Relaxed crystal structures

FeMoO4 (P-1), relaxed in r2SCAN:
{"group": "P-1", "cell": {"a": 6.877, "b": 6.942, "c": 7.062, "alpha": 78.13, "beta": 75.9, "gamma": 84.63}, "sites": [["Fe", "2i", 0.19, 0.3183, 0.492], ["Fe", "2i", 0.2001, 0.7098, 0.1416], ["Mo", "2i", 0.2456, 0.2529, 0.9971], ["Mo", "2i", 0.2568, 0.7709, 0.6035], ["O", "2i", 0.1206, 0.313, 0.7914], ["O", "2i", 0.1372, 0.6455, 0.4577], ["O", "2i", 0.1621, 0.7128, 0.8663], ["O", "2i", 0.2026, 0.3945, 0.1958], ["O", "2i", 0.2051, 0.0056, 0.1026], ["O", "2i", 0.2173, 0.0238, 0.5242], ["O", "2i", 0.4893, 0.3015, 0.4481], ["O", "2i", 0.4984, 0.7192, 0.111]]}

FeAsO4 (P21/c), relaxed in r2SCAN:
{"group": "P2_1/c", "cell": {"a": 5.039, "b": 8.133, "c": 7.986, "beta": 113.17}, "sites": [["Fe", "4e", 0.0906, 0.0402, 0.3252], ["As", "4e", 0.3474, 0.7026, 0.5727], ["O", "4e", 0.1316, 0.6256, 0.0225], ["O", "4e", 0.2355, 0.5788, 0.3897], ["O", "4e", 0.3096, 0.2353, 0.3689], ["O", "4e", 0.3234, 0.6025, 0.7496]]}

ErCrO4 (I41/amd), relaxed in r2SCAN:
{"group": "I4_1/amd", "origin": 2, "cell": {"a": 7.046, "c": 6.19}, "sites": [["Er", "4a", 0, 0.75, 0.125], ["Cr", "4b", 0, 0.25, 0.375], ["O", "16h", 0, 0.0653, 0.2005]]}

PrCrO4 (I41/amd), relaxed in r2SCAN:
{"group": "I4_1/amd", "origin": 2, "cell": {"a": 7.38, "c": 6.447}, "sites": [["Pr", "4a", 0, 0.75, 0.125], ["Cr", "4b", 0, 0.25, 0.375], ["O", "16h", 0, 0.0739, 0.2059]]}

VTeO4 (P21/c), relaxed in r2SCAN:
{"group": "P2_1/c", "cell": {"a": 4.46, "b": 13.459, "c": 5.406, "beta": 91.11}, "sites": [["V", "4e", 0.178, 0.1609, 0.1661], ["Te", "4e", 0.4545, 0.6096, 0.8545], ["O", "4e", 0.1836, 0.6655, 0.3216], ["O", "4e", 0.2557, 0.0816, 0.877], ["O", "4e", 0.3122, 0.2232, 0.4838], ["O", "4e", 0.331, 0.0483, 0.3675]]}
